Relaxed structures: In0.9375Ga0.0625As/In0.8125Al0.1875As0.125P0.875 on AlAs0.25Sb0.75(001)

Each layer is strained to the substrate's lattice, and an alloy is one quasirandom cell.

A superlattice of the two layers (Al5As28GaIn42P20), relaxed in r2SCAN:
96
Lattice="8.5419 0 0 0 8.5419 0 0 0 34.998" pbc="T T T"
In 4.293 4.301 0.747
In 8.521 4.335 0.774
In 4.281 8.519 0.766
In 8.533 8.48 0.752
As 2.143 4.29 2.274
As 6.4 4.279 2.309
As 2.133 8.525 2.283
As 6.411 8.537 2.297
In 2.133 2.14 3.814
In 6.411 2.135 3.82
In 2.142 6.405 3.824
In 6.402 6.411 3.828
As 0.001 6.407 5.34
As 4.282 2.135 5.361
As 8.533 2.137 5.366
As 4.272 6.408 5.35
In 4.294 4.286 6.888
In 8.521 4.289 6.886
In 4.293 8.528 6.888
In 8.521 8.525 6.885
As 2.135 0.001 8.376
As 2.134 4.27 8.378
As 6.409 4.369 8.465
As 6.408 8.444 8.463
In 2.133 2.134 9.896
In 6.408 2.134 9.892
In 2.134 6.408 9.895
Ga 6.408 6.407 9.892
As 4.371 6.406 11.319
As 8.441 6.412 11.329
As 4.273 2.135 11.406
As 8.54 2.127 11.416
In 4.29 4.291 12.895
In 8.522 4.289 12.895
In 4.294 8.521 12.895
In 8.516 8.521 12.923
As 2.133 4.277 14.407
As 6.407 4.266 14.442
As 2.15 8.534 14.417
As 6.388 0.001 14.473
In 2.151 6.402 15.945
In 2.157 2.137 15.963
In 6.382 2.148 15.991
In 6.388 6.39 15.974
As 8.541 2.106 17.485
As 4.257 6.306 17.509
As 0.009 6.428 17.451
As 4.269 2.225 17.564
In 0.024 4.284 18.944
Al 4.238 4.297 18.935
In 4.284 8.506 18.969
In 8.521 8.518 19.037
P 2.247 4.283 20.261
As 6.295 4.386 20.338
P 2.164 8.534 20.393
P 6.368 8.427 20.478
In 2.23 2.174 21.73
In 6.325 2.135 21.754
In 2.181 6.372 21.765
Al 6.365 6.414 21.799
P 8.445 6.401 23.044
As 0.011 2.135 23.127
P 4.372 6.308 23.175
P 4.271 2.237 23.267
Al 4.291 4.292 24.526
In 8.522 4.329 24.543
In 4.285 8.522 24.542
In 8.527 8.479 24.565
P 2.246 4.291 25.825
P 6.294 4.276 25.86
P 2.152 8.529 25.952
P 6.389 8.537 25.99
In 2.176 2.174 27.322
In 6.368 2.179 27.345
In 2.18 6.372 27.327
In 6.359 6.363 27.348
P -0.001 2.146 28.713
P 0.007 6.39 28.684
P 4.273 2.234 28.843
P 4.26 6.302 28.815
In 0.021 4.283 30.125
Al 4.241 4.291 30.12
In 4.286 8.516 30.149
In 8.523 8.522 30.118
P 2.245 4.281 31.44
As 6.297 4.383 31.525
P 2.131 8.537 31.514
P 6.408 8.433 31.598
In 6.35 2.115 32.908
In 2.204 2.155 32.877
In 2.156 6.393 32.909
Al 6.392 6.438 32.946
P 8.446 6.396 34.233
As 0.013 2.149 34.325
P 4.372 6.421 34.274
P 4.267 2.128 34.374
